Relaxed structures from a DFT study of a free-standing 0.78 nm diameter [111] nanowire of Al3Sc (Pm-3m); 20 atoms per repeat

They can include metastable forms, forms that only their symmetry keeps from distorting, and reference structures, such as a clean host or a free molecule. Many lattices were held, and may come from another functional.

A wire (15 Al and 5 Sc atoms), relaxed in PBEsol:
20
Lattice="7.0782 0 0 0 18.5 0 0 -9.25 16.0215" pbc="T F F"
Al 4.601 3.705 5.524
Al 2.477 5.546 5.524
Al 6.844 2.006 5.717
Al 0.234 7.244 5.717
Al 2.243 2.943 6.535
Al 4.836 6.307 6.535
Sc 0 4.625 6.792
Sc 4.508 1.266 7.121
Sc 2.57 7.983 7.121
Al 4.718 3.848 8.226
Al 2.361 5.401 8.226
Al 6.927 2.183 8.376
Al 0.151 7.068 8.376
Sc 2.399 2.782 9.546
Sc 4.679 6.468 9.546
Al 4.833 1.54 9.846
Al 0 4.625 9.778
Al 2.245 7.71 9.846
Al 4.688 3.945 10.931
Al 2.39 5.305 10.93

A wire (15 Al and 5 Sc atoms, spin-polarized), relaxed in r2SCAN:
20
Lattice="7.0782 0 0 0 18.5 0 0 -9.25 16.0215" pbc="T F F"
Al 4.591 3.707 5.525
Al 2.487 5.543 5.525
Al 6.845 1.997 5.713
Al 0.234 7.253 5.713
Al 2.242 2.944 6.521
Al 4.836 6.306 6.521
Sc 0 4.625 6.784
Sc 4.507 1.244 7.114
Sc 2.571 8.006 7.114
Al 4.723 3.844 8.234
Al 2.356 5.406 8.234
Al 6.919 2.186 8.374
Al 0.159 7.064 8.374
Sc 2.391 2.76 9.562
Sc 4.687 6.49 9.562
Al 0 4.625 9.778
Al 4.843 1.542 9.854
Al 2.235 7.708 9.854
Al 4.687 3.944 10.929
Al 2.391 5.306 10.929
